Relaxed structures from a DFT study of the reaction O-H* + RuCp2 → O-Ru(C5H5)* + CpH (first ligand exchange) on hydroxylated α-Al2O3(0001), with 15.3 bridging OH per nm²

They can include metastable forms and reference structures, such as a clean host or a free molecule. Learned potentials proposed many of the starting structures, and made any amorphous part.

A slab (Al49C5H25O84Ru), relaxed in r2SCAN+rVV10 with the first 35 atoms held:
164
Lattice="12.5758 0 0 -6.2879 10.891 0 0 0 25" pbc="T T F"
Al 0.001 0 6
Al 8.085 1.556 6
Al 3.594 3.112 6
Al -0.897 4.668 6
Al 7.187 6.224 6
Al 2.696 7.78 6
Al -1.796 9.335 6
O 11.002 0.59 6.137
O 1.299 1.069 6.137
O 3.871 1.453 6.137
O 6.511 2.146 6.137
O 9.383 2.625 6.137
O -0.621 3.009 6.137
O 2.019 3.702 6.137
O 4.892 4.181 6.137
O 7.464 4.565 6.137
O -2.472 5.258 6.137
O 0.401 5.737 6.137
O 2.972 6.121 6.137
O 5.612 6.814 6.137
O -4.091 7.293 6.137
O -1.519 7.677 6.137
O 1.121 8.369 6.137
O 3.994 8.848 6.137
O 6.565 9.233 6.137
O -3.37 9.925 6.137
O -0.498 10.404 6.137
O 2.074 10.789 6.137
Al 5.391 1.038 7.002
Al 0.899 2.594 7.002
Al 8.984 4.149 7.002
Al 4.492 5.705 7.002
Al 0.001 7.261 7.002
Al -4.491 8.817 7.002
Al 3.594 10.373 7.002
Al 2.694 0.519 7.279
Al 10.781 2.077 7.282
Al 6.289 3.631 7.281
Al 1.795 5.186 7.28
Al -2.694 6.741 7.28
Al 5.391 8.299 7.281
Al 0.9 9.855 7.28
O 4.28 0.065 8.284
O 6.79 0.557 8.283
O 9.6 0.933 8.28
O -0.214 1.62 8.279
O 2.3 2.112 8.271
O 5.109 2.488 8.281
O 7.867 3.175 8.282
O 10.379 3.67 8.277
O 0.613 4.047 8.279
O 3.379 4.734 8.279
O 5.888 5.226 8.279
O 8.697 5.599 8.278
O -1.12 6.293 8.274
O 1.4 6.788 8.274
O 4.207 7.156 8.28
O 6.969 7.845 8.279
O -3.092 8.338 8.279
O -0.284 8.715 8.283
O 2.479 9.401 8.283
O 4.994 9.896 8.281
O -4.772 10.267 8.277
Al 3.594 3.106 9.143
Al 2.696 7.779 9.147
Al -1.801 9.334 9.15
Al 0.007 0.001 9.155
Al 8.09 1.556 9.152
Al -0.907 4.669 9.165
Al 7.186 6.221 9.15
Al 5.392 1.033 9.615
Al 0.892 2.593 9.611
Al 8.981 4.149 9.617
Al 4.49 5.705 9.61
Al -0.01 7.273 9.597
Al -4.493 8.818 9.61
Al 3.604 10.377 9.613
O 2.219 3.587 10.441
O 0.195 5.66 10.437
O 8.37 0.12 10.464
O 11.192 0.485 10.473
O 1.121 0.965 10.463
O 3.875 1.671 10.466
O 6.694 2.026 10.476
O 9.196 2.521 10.472
O -0.618 3.236 10.457
O 4.702 4.079 10.477
O 7.452 4.783 10.463
O -2.287 5.136 10.471
O 2.964 6.338 10.465
O 5.794 6.704 10.465
O 8.29 7.182 10.458
O -1.524 7.896 10.473
O 1.306 8.251 10.48
O 3.82 8.739 10.463
O 6.572 9.462 10.464
O -3.181 9.814 10.463
O -0.673 10.288 10.481
Al 1.747 5.17 11.325
Al 2.704 0.514 11.396
Al 10.789 2.092 11.397
Al 6.288 3.625 11.393
Al -2.721 6.714 11.374
Al 5.415 8.31 11.393
Al 0.926 9.849 11.372
Al -0.013 0.042 11.73
Al 8.068 1.574 11.726
Al 3.569 3.131 11.71
Al 7.145 6.239 11.724
Al 2.733 7.788 11.718
Al -1.817 9.338 11.714
Al -0.861 4.691 11.773
O 6.949 0.414 12.615
O 9.607 1.108 12.578
O -0.406 1.566 12.627
O 2.448 2.008 12.589
O 5.101 2.659 12.575
O 7.654 3.09 12.633
O -2.017 3.562 12.63
O 0.68 4.321 12.557
O 3.163 4.684 12.621
O 6.021 5.107 12.613
O 8.674 5.746 12.557
O -1.409 6.199 12.643
O 4.256 7.312 12.552
O 6.777 7.771 12.623
O -2.973 8.226 12.582
H 7.543 8.369 12.637
O -0.268 8.813 12.617
O 2.286 9.307 12.613
O 5.147 9.791 12.605
O -4.763 10.445 12.573
O -2.203 10.854 12.634
H 4.823 0.594 12.659
H 0.322 2.215 12.66
H 8.403 3.711 12.658
H 3.915 5.306 12.669
O 1.63 6.68 12.676
H 3.035 9.926 12.657
H -0.811 6.942 12.76
H 0.837 7.221 12.795
H 7.375 0.145 13.434
H -1.584 3.289 13.445
H 6.414 4.835 13.446
H 5.515 9.503 13.443
H 9.77 1.397 13.476
H 2.758 1.796 13.472
H 5.265 2.916 13.481
H 8.893 5.951 13.464
H 4.368 7.483 13.487
H -2.693 7.979 13.464
H -0.162 9.226 13.478
H -4.598 10.704 13.479
Ru 1.659 5.053 14.219
H 0.771 2.74 15.628
H -0.788 4.981 15.681
C 1.111 3.757 15.764
C 0.286 4.939 15.792
H 3.335 3.526 15.949
C 2.472 4.179 15.945
C 1.157 6.065 15.984
H 0.845 7.1 16.017
C 2.507 5.602 16.119
H 3.379 6.207 16.315

A slab (Al49C5H25O84Ru), relaxed in r2SCAN+rVV10 with the first 35 atoms held:
164
Lattice="12.5758 0 0 -6.2879 10.891 0 0 0 25" pbc="T T F"
Al 0.001 0 6
Al 8.085 1.556 6
Al 3.594 3.112 6
Al -0.897 4.668 6
Al 7.187 6.224 6
Al 2.696 7.78 6
Al -1.796 9.335 6
O 11.002 0.59 6.137
O 1.299 1.069 6.137
O 3.871 1.453 6.137
O 6.511 2.146 6.137
O 9.383 2.625 6.137
O -0.621 3.009 6.137
O 2.019 3.702 6.137
O 4.892 4.181 6.137
O 7.464 4.565 6.137
O -2.472 5.258 6.137
O 0.401 5.737 6.137
O 2.972 6.121 6.137
O 5.612 6.814 6.137
O -4.091 7.293 6.137
O -1.519 7.677 6.137
O 1.121 8.369 6.137
O 3.994 8.848 6.137
O 6.565 9.233 6.137
O -3.37 9.925 6.137
O -0.498 10.404 6.137
O 2.074 10.789 6.137
Al 5.391 1.038 7.002
Al 0.899 2.594 7.002
Al 8.984 4.149 7.002
Al 4.492 5.705 7.002
Al 0.001 7.261 7.002
Al -4.491 8.817 7.002
Al 3.594 10.373 7.002
Al 2.695 0.519 7.279
Al 10.781 2.077 7.282
Al 6.29 3.631 7.281
Al 1.795 5.186 7.28
Al -2.694 6.741 7.28
Al 5.391 8.299 7.281
Al 0.9 9.855 7.28
O 4.28 0.065 8.284
O 6.79 0.557 8.283
O 9.6 0.933 8.28
O -0.214 1.62 8.279
O 2.3 2.112 8.271
O 5.109 2.488 8.281
O 7.867 3.175 8.282
O 10.379 3.67 8.277
O 0.613 4.047 8.279
O 3.379 4.734 8.279
O 5.888 5.226 8.278
O 8.697 5.599 8.278
O -1.12 6.293 8.274
O 1.4 6.788 8.274
O 4.207 7.156 8.28
O 6.969 7.845 8.279
O -3.092 8.338 8.278
O -0.284 8.715 8.283
O 2.479 9.401 8.283
O 4.994 9.896 8.281
O -4.772 10.267 8.277
Al 3.594 3.106 9.142
Al 2.696 7.779 9.148
Al -1.801 9.334 9.15
Al 0.008 0.001 9.155
Al 8.091 1.556 9.153
Al -0.907 4.669 9.166
Al 7.187 6.221 9.15
Al 5.392 1.033 9.615
Al 0.892 2.593 9.611
Al 8.982 4.149 9.617
Al 4.49 5.705 9.61
Al -0.01 7.273 9.598
Al -4.493 8.818 9.609
Al 3.604 10.378 9.613
O 2.219 3.588 10.44
O 0.196 5.661 10.438
O 8.37 0.12 10.464
O 11.192 0.486 10.473
O 1.121 0.965 10.463
O 3.875 1.671 10.465
O 6.695 2.026 10.476
O 9.196 2.521 10.472
O -0.618 3.237 10.458
O 4.702 4.078 10.475
O 7.453 4.783 10.462
O -2.287 5.137 10.47
O 2.964 6.338 10.466
O 5.795 6.704 10.464
O 8.29 7.182 10.457
O -1.523 7.896 10.473
O 1.307 8.251 10.48
O 3.82 8.74 10.464
O 6.572 9.463 10.464
O -3.181 9.814 10.463
O -0.673 10.288 10.481
Al 1.747 5.17 11.325
Al 2.703 0.514 11.397
Al 10.789 2.093 11.397
Al 6.288 3.624 11.393
Al -2.721 6.713 11.373
Al 5.415 8.31 11.392
Al 0.925 9.849 11.373
Al -0.014 0.042 11.73
Al 8.068 1.574 11.726
Al 3.569 3.129 11.709
Al 7.145 6.239 11.723
Al 2.733 7.788 11.718
Al -1.817 9.338 11.714
Al -0.859 4.692 11.775
O 6.95 0.414 12.616
O 9.607 1.109 12.578
O -0.406 1.567 12.627
O 2.446 2.008 12.586
O 5.101 2.658 12.574
O 7.655 3.09 12.633
O -2.018 3.564 12.629
O 0.681 4.323 12.561
O 3.168 4.684 12.618
O 6.022 5.106 12.613
O 8.675 5.747 12.556
O -1.409 6.2 12.641
O 4.258 7.313 12.552
O 6.777 7.771 12.623
O -2.973 8.226 12.581
H 7.544 8.369 12.636
O -0.269 8.813 12.617
O 2.286 9.307 12.614
O 5.148 9.791 12.605
O -4.763 10.445 12.573
O -2.204 10.854 12.634
H 4.821 0.596 12.66
H 0.322 2.216 12.658
H 8.404 3.71 12.656
H 3.92 5.304 12.665
O 1.633 6.678 12.679
H 3.036 9.926 12.658
H -0.811 6.944 12.757
H 0.84 7.216 12.804
H 7.376 0.144 13.434
H -1.59 3.294 13.448
H 6.418 4.832 13.444
H 5.518 9.502 13.442
H 9.77 1.396 13.477
H 2.745 1.805 13.474
H 5.262 2.917 13.481
H 8.896 5.949 13.464
H 4.372 7.486 13.486
H -2.692 7.977 13.463
H -0.164 9.226 13.478
H -4.597 10.701 13.479
Ru 1.678 5.048 14.22
H 0.319 2.981 15.601
C 0.889 3.885 15.763
C 0.363 5.222 15.843
H -0.677 5.509 15.79
H 2.992 3.117 15.877
C 2.313 3.959 15.897
C 1.487 6.107 16.024
C 2.687 5.337 16.09
H 1.433 7.185 16.088
H 3.684 5.716 16.252

A slab (Al49C5H25O84Ru), relaxed in r2SCAN+rVV10 with the first 35 atoms held:
164
Lattice="12.5758 0 0 -6.2879 10.891 0 0 0 25" pbc="T T F"
Al 0.001 0 6
Al 8.085 1.556 6
Al 3.594 3.112 6
Al -0.897 4.668 6
Al 7.187 6.224 6
Al 2.696 7.78 6
Al -1.796 9.335 6
O 11.002 0.59 6.137
O 1.299 1.069 6.137
O 3.871 1.453 6.137
O 6.511 2.146 6.137
O 9.383 2.625 6.137
O -0.621 3.009 6.137
O 2.019 3.702 6.137
O 4.892 4.181 6.137
O 7.464 4.565 6.137
O -2.472 5.258 6.137
O 0.401 5.737 6.137
O 2.972 6.121 6.137
O 5.612 6.814 6.137
O -4.091 7.293 6.137
O -1.519 7.677 6.137
O 1.121 8.369 6.137
O 3.994 8.848 6.137
O 6.565 9.233 6.137
O -3.37 9.925 6.137
O -0.498 10.404 6.137
O 2.074 10.789 6.137
Al 5.391 1.038 7.002
Al 0.899 2.594 7.002
Al 8.984 4.149 7.002
Al 4.492 5.705 7.002
Al 0.001 7.261 7.002
Al -4.491 8.817 7.002
Al 3.594 10.373 7.002
Al 2.696 0.521 7.281
Al 10.779 2.076 7.28
Al 6.287 3.631 7.283
Al 1.798 5.184 7.28
Al -2.696 6.741 7.281
Al 5.392 8.298 7.279
Al 0.898 9.856 7.28
O 4.278 0.063 8.284
O 6.789 0.555 8.28
O 9.598 0.932 8.278
O -0.216 1.623 8.28
O 2.299 2.114 8.275
O 5.105 2.484 8.277
O 7.867 3.176 8.279
O 10.381 3.67 8.276
O 0.611 4.049 8.279
O 3.374 4.736 8.281
O 5.888 5.23 8.275
O 8.698 5.6 8.278
O -1.114 6.29 8.285
O 1.396 6.784 8.278
O 4.206 7.16 8.272
O 6.97 7.846 8.279
O -3.09 8.337 8.28
O -0.283 8.711 8.284
O 2.48 9.4 8.282
O 4.995 9.898 8.278
O -4.771 10.268 8.276
Al 0.009 0.003 9.149
Al 2.697 7.776 9.132
Al 8.083 1.556 9.151
Al 3.596 3.107 9.163
Al -0.903 4.664 9.154
Al 7.185 6.22 9.156
Al -1.796 9.335 9.151
Al 5.385 1.04 9.618
Al 0.895 2.595 9.609
Al 8.972 4.149 9.615
Al 4.485 5.698 9.613
Al -0.005 7.262 9.61
Al -4.488 8.817 9.607
Al 3.6 10.385 9.606
O 2.199 3.583 10.45
O 4.7 4.066 10.447
O 8.367 0.12 10.46
O 11.19 0.484 10.47
O 1.116 0.968 10.464
O 3.874 1.674 10.476
O 6.692 2.026 10.47
O 9.199 2.518 10.461
O -0.62 3.242 10.466
O 7.452 4.785 10.459
O -2.29 5.146 10.465
O 0.216 5.65 10.485
O 2.967 6.37 10.458
O 5.781 6.714 10.461
O 8.284 7.184 10.459
O -1.522 7.893 10.48
O 1.303 8.261 10.479
O 3.828 8.753 10.465
O 6.575 9.466 10.455
O -3.181 9.814 10.466
O -0.677 10.289 10.479
Al 2.705 0.526 11.393
Al 10.78 2.084 11.39
Al 6.275 3.625 11.41
Al 1.809 5.162 11.372
Al -2.737 6.727 11.383
Al 5.428 8.31 11.362
Al 0.915 9.859 11.373
Al -0.015 0.036 11.72
Al 8.062 1.582 11.72
Al -0.922 4.703 11.732
Al 7.133 6.213 11.74
Al 2.726 7.817 11.68
Al -1.821 9.346 11.717
Al 3.562 3.171 11.756
O 3.162 4.71 12.536
O 8.68 5.75 12.548
O 6.941 0.419 12.604
O 9.602 1.097 12.57
O -0.422 1.551 12.628
O 2.445 1.995 12.614
O 5.093 2.673 12.607
O 7.648 3.083 12.614
O -2.044 3.563 12.612
O 0.606 4.255 12.581
O 6.033 5.085 12.602
O -1.383 6.211 12.644
O 4.219 7.341 12.639
O 6.766 7.766 12.61
O -2.973 8.229 12.587
H 7.539 8.356 12.625
O -0.271 8.82 12.621
O 2.284 9.317 12.609
O 5.162 9.772 12.614
O -4.767 10.442 12.568
O -2.204 10.86 12.638
H 4.817 0.608 12.671
H 0.331 2.167 12.658
H 8.366 3.731 12.68
H 5.109 5.374 12.654
O 1.678 6.688 12.701
H -0.778 6.961 12.652
H 3.012 9.961 12.654
H 0.909 7.197 12.983
H 7.343 0.174 13.441
H 2.844 1.736 13.448
H 5.308 3.102 13.439
H -1.639 3.284 13.437
H 4.317 7.863 13.442
H 5.618 9.488 13.412
H 9.759 1.381 13.471
H 0.873 4.511 13.47
H 8.829 5.908 13.479
H -2.684 7.964 13.462
H -0.184 9.25 13.476
H -4.604 10.718 13.47
Ru 3.046 5.86 14.19
H 4.223 3.657 15.57
H 5.487 6.026 15.623
C 3.755 4.619 15.723
C 4.427 5.877 15.775
H 1.566 4.114 15.931
C 2.343 4.863 15.88
C 3.451 6.911 16.017
C 2.173 6.286 16.065
H 3.649 7.966 16.135
H 1.229 6.794 16.202

A slab (Al49C5H25O84Ru), relaxed in r2SCAN+rVV10 with the first 35 atoms held:
164
Lattice="12.5758 0 0 -6.2879 10.891 0 0 0 25" pbc="T T F"
Al 0.001 0 6
Al 8.085 1.556 6
Al 3.594 3.112 6
Al -0.897 4.668 6
Al 7.187 6.224 6
Al 2.696 7.78 6
Al -1.796 9.335 6
O 11.002 0.59 6.137
O 1.299 1.069 6.137
O 3.871 1.453 6.137
O 6.511 2.146 6.137
O 9.383 2.625 6.137
O -0.621 3.009 6.137
O 2.019 3.702 6.137
O 4.892 4.181 6.137
O 7.464 4.565 6.137
O -2.472 5.258 6.137
O 0.401 5.737 6.137
O 2.972 6.121 6.137
O 5.612 6.814 6.137
O -4.091 7.293 6.137
O -1.519 7.677 6.137
O 1.121 8.369 6.137
O 3.994 8.848 6.137
O 6.565 9.233 6.137
O -3.37 9.925 6.137
O -0.498 10.404 6.137
O 2.074 10.788 6.137
Al 5.39 1.038 7.002
Al 0.899 2.594 7.002
Al 8.984 4.149 7.002
Al 4.492 5.705 7.002
Al 0.001 7.261 7.002
Al -4.49 8.817 7.002
Al 3.594 10.373 7.002
Al 2.694 0.519 7.28
Al 10.781 2.077 7.282
Al 6.29 3.631 7.281
Al 1.795 5.186 7.28
Al -2.694 6.74 7.28
Al 5.391 8.299 7.282
Al 0.9 9.855 7.28
O 4.28 0.065 8.284
O 6.79 0.557 8.283
O 9.6 0.933 8.28
O -0.214 1.62 8.279
O 2.3 2.112 8.272
O 5.109 2.488 8.281
O 7.867 3.175 8.282
O 10.379 3.67 8.277
O 0.613 4.048 8.279
O 3.379 4.734 8.279
O 5.888 5.226 8.279
O 8.697 5.599 8.278
O -1.12 6.293 8.274
O 1.4 6.788 8.275
O 4.207 7.156 8.28
O 6.969 7.845 8.279
O -3.092 8.338 8.279
O -0.284 8.715 8.284
O 2.479 9.401 8.284
O 4.994 9.896 8.281
O -4.772 10.267 8.278
Al 3.594 3.106 9.143
Al 2.696 7.779 9.148
Al 0.008 0.001 9.155
Al 8.09 1.556 9.153
Al -0.907 4.669 9.166
Al 7.186 6.221 9.151
Al -1.801 9.334 9.15
Al 5.392 1.033 9.616
Al 0.892 2.593 9.611
Al 8.982 4.15 9.617
Al 4.491 5.705 9.61
Al -0.01 7.273 9.598
Al -4.493 8.818 9.61
Al 3.604 10.377 9.613
O 2.219 3.587 10.441
O 0.196 5.66 10.437
O 8.37 0.121 10.464
O 11.192 0.486 10.473
O 1.122 0.965 10.463
O 3.875 1.671 10.466
O 6.695 2.026 10.476
O 9.196 2.521 10.472
O -0.618 3.236 10.458
O 4.702 4.079 10.476
O 7.453 4.784 10.463
O -2.287 5.137 10.471
O 2.964 6.338 10.465
O 5.795 6.704 10.465
O 8.29 7.182 10.458
O -1.523 7.897 10.473
O 1.307 8.252 10.48
O 3.82 8.74 10.464
O 6.573 9.463 10.464
O -3.18 9.814 10.464
O -0.672 10.288 10.482
Al 1.747 5.17 11.326
Al 2.704 0.515 11.396
Al 10.79 2.093 11.398
Al 6.288 3.625 11.393
Al -2.721 6.713 11.373
Al 5.415 8.31 11.393
Al 0.926 9.85 11.373
Al -0.013 0.042 11.73
Al 8.068 1.574 11.726
Al 3.569 3.131 11.71
Al 7.145 6.239 11.724
Al 2.733 7.788 11.718
Al -1.817 9.338 11.715
Al -0.86 4.691 11.775
O 6.949 0.414 12.615
O 9.607 1.108 12.578
O -0.406 1.566 12.627
O 2.448 2.008 12.59
O 5.101 2.659 12.575
O 7.654 3.09 12.633
O -2.017 3.562 12.63
O 0.681 4.323 12.56
O 3.165 4.686 12.619
O 6.022 5.107 12.613
O 8.674 5.746 12.557
O -1.409 6.2 12.642
O 4.257 7.313 12.552
O 6.777 7.771 12.623
O -2.972 8.226 12.582
H 7.544 8.369 12.637
O -0.268 8.813 12.617
O 2.286 9.308 12.614
O 5.148 9.79 12.605
O -4.762 10.445 12.573
O -2.203 10.854 12.634
H 4.823 0.594 12.66
H 0.322 2.215 12.661
H 8.403 3.711 12.658
H 3.917 5.307 12.666
O 1.631 6.681 12.677
H 3.035 9.927 12.658
H -0.81 6.941 12.76
H 0.839 7.222 12.799
H 7.374 0.146 13.434
H -1.587 3.292 13.447
H 6.415 4.834 13.445
H 5.516 9.502 13.443
H 9.769 1.397 13.476
H 2.761 1.794 13.471
H 5.264 2.919 13.481
H 8.893 5.952 13.464
H 4.369 7.482 13.487
H -2.691 7.978 13.464
H -0.163 9.225 13.479
H -4.599 10.704 13.479
Ru 1.669 5.055 14.22
H 0.588 2.829 15.622
H -0.753 5.203 15.733
C 1.024 3.808 15.767
C 0.315 5.062 15.816
H 3.215 3.357 15.918
C 2.421 4.092 15.925
C 1.296 6.097 16
H 1.088 7.157 16.044
C 2.595 5.507 16.106
H 3.525 6.024 16.29

A slab (Al49C5H25O84Ru), relaxed in r2SCAN+rVV10 with the first 35 atoms held:
164
Lattice="12.5758 0 0 -6.2879 10.891 0 0 0 25" pbc="T T F"
Al 0.001 0 6
Al 8.085 1.556 6
Al 3.594 3.112 6
Al -0.897 4.668 6
Al 7.187 6.224 6
Al 2.696 7.78 6
Al -1.796 9.335 6
O 11.002 0.59 6.137
O 1.299 1.069 6.137
O 3.871 1.453 6.137
O 6.511 2.146 6.137
O 9.383 2.625 6.137
O -0.621 3.009 6.137
O 2.019 3.702 6.137
O 4.892 4.181 6.137
O 7.464 4.565 6.137
O -2.472 5.258 6.137
O 0.401 5.737 6.137
O 2.972 6.121 6.137
O 5.612 6.814 6.137
O -4.091 7.293 6.137
O -1.519 7.677 6.137
O 1.121 8.369 6.137
O 3.994 8.848 6.137
O 6.565 9.233 6.137
O -3.37 9.925 6.137
O -0.498 10.404 6.137
O 2.074 10.788 6.137
Al 5.39 1.038 7.002
Al 0.899 2.594 7.002
Al 8.984 4.149 7.002
Al 4.492 5.705 7.002
Al 0.001 7.261 7.002
Al -4.49 8.817 7.002
Al 3.594 10.373 7.002
Al 2.694 0.52 7.282
Al 10.781 2.074 7.282
Al 6.289 3.63 7.282
Al 1.798 5.186 7.281
Al -2.696 6.743 7.279
Al 5.391 8.299 7.28
Al 0.899 9.854 7.28
O 4.28 0.067 8.28
O 6.79 0.557 8.28
O 9.6 0.931 8.279
O -0.219 1.623 8.281
O 2.296 2.116 8.276
O 5.109 2.49 8.279
O 7.87 3.174 8.283
O 10.381 3.673 8.282
O 0.613 4.047 8.279
O 3.377 4.733 8.282
O 5.891 5.225 8.278
O 8.7 5.598 8.279
O -1.116 6.29 8.28
O 1.397 6.783 8.282
O 4.208 7.155 8.28
O 6.967 7.844 8.273
O -3.092 8.338 8.275
O -0.283 8.714 8.276
O 2.479 9.397 8.284
O 4.992 9.892 8.28
O -4.78 10.268 8.275
Al 7.185 6.224 9.146
Al -1.796 9.337 9.149
Al -0.001 0.001 9.159
Al 8.09 1.552 9.15
Al 3.594 3.109 9.155
Al -0.897 4.669 9.15
Al 2.7 7.776 9.15
Al 5.387 1.038 9.613
Al 0.894 2.595 9.612
Al 8.984 4.148 9.616
Al 4.488 5.701 9.614
Al -0.005 7.263 9.602
Al -4.497 8.822 9.604
Al 3.6 10.366 9.614
O 8.28 7.183 10.441
O -3.192 9.835 10.443
O 8.365 0.115 10.464
O 11.192 0.46 10.473
O 1.105 0.964 10.458
O 3.87 1.689 10.455
O 6.699 2.024 10.473
O 9.205 2.514 10.471
O -0.631 3.234 10.462
O 2.201 3.596 10.463
O 4.706 4.076 10.472
O 7.463 4.773 10.466
O -2.293 5.16 10.483
O 0.202 5.633 10.469
O 2.963 6.345 10.465
O 5.794 6.688 10.472
O -1.51 7.912 10.457
O 1.29 8.26 10.478
O 3.81 8.736 10.473
O 6.566 9.439 10.466
O -0.678 10.296 10.479
Al 2.69 0.553 11.387
Al 10.795 2.051 11.388
Al 6.288 3.611 11.395
Al 1.792 5.179 11.385
Al -2.724 6.795 11.371
Al 5.409 8.28 11.399
Al 0.902 9.851 11.37
Al 8.073 1.569 11.722
Al 3.572 3.143 11.735
Al -0.946 4.672 11.718
Al 7.169 6.194 11.715
Al 2.681 7.796 11.719
Al -1.866 9.362 11.718
Al -6.273 10.879 11.743
H -0.367 6.72 12.489
O 4.073 0.019 12.592
O 6.956 0.418 12.624
H 4.813 0.647 12.613
O 9.611 1.082 12.57
O -0.415 1.527 12.613
O 2.416 2.036 12.578
H 0.358 2.116 12.644
O 5.112 2.64 12.565
O 7.666 3.079 12.635
O -2.041 3.547 12.628
O 0.603 4.232 12.562
O 3.155 4.667 12.628
O 6.043 5.079 12.613
O 8.732 5.778 12.573
O -1.239 6.282 12.609
O 1.503 6.688 12.57
O 4.214 7.313 12.575
O 6.779 7.702 12.646
O -2.966 8.227 12.579
O 2.256 9.308 12.624
O 5.179 9.747 12.626
O -4.726 10.536 12.622
H 8.416 3.697 12.677
H 3.895 5.297 12.662
H 7.643 8.144 12.682
O -0.373 8.899 12.719
H 3.001 9.933 12.65
H -4.285 9.702 12.832
H 7.417 0.141 13.422
H 2.656 1.657 13.426
H -1.623 3.248 13.44
H 6.434 4.807 13.446
H 8.882 6.184 13.437
H 9.787 1.341 13.475
H 5.28 2.866 13.479
H 0.808 4.399 13.48
H 1.757 6.466 13.468
H 4.372 7.576 13.482
H -0.25 9.511 13.451
H 5.59 9.488 13.455
Ru -1.785 7.688 14.207
H 8.46 6.854 15.658
H -3.415 9.485 15.701
C -3.114 7.248 15.757
C -2.75 8.641 15.81
H -1.847 5.399 15.895
C -1.906 6.478 15.92
C -1.332 8.702 15.992
H -0.752 9.614 16.04
C -0.805 7.369 16.098
H 0.224 7.098 16.277
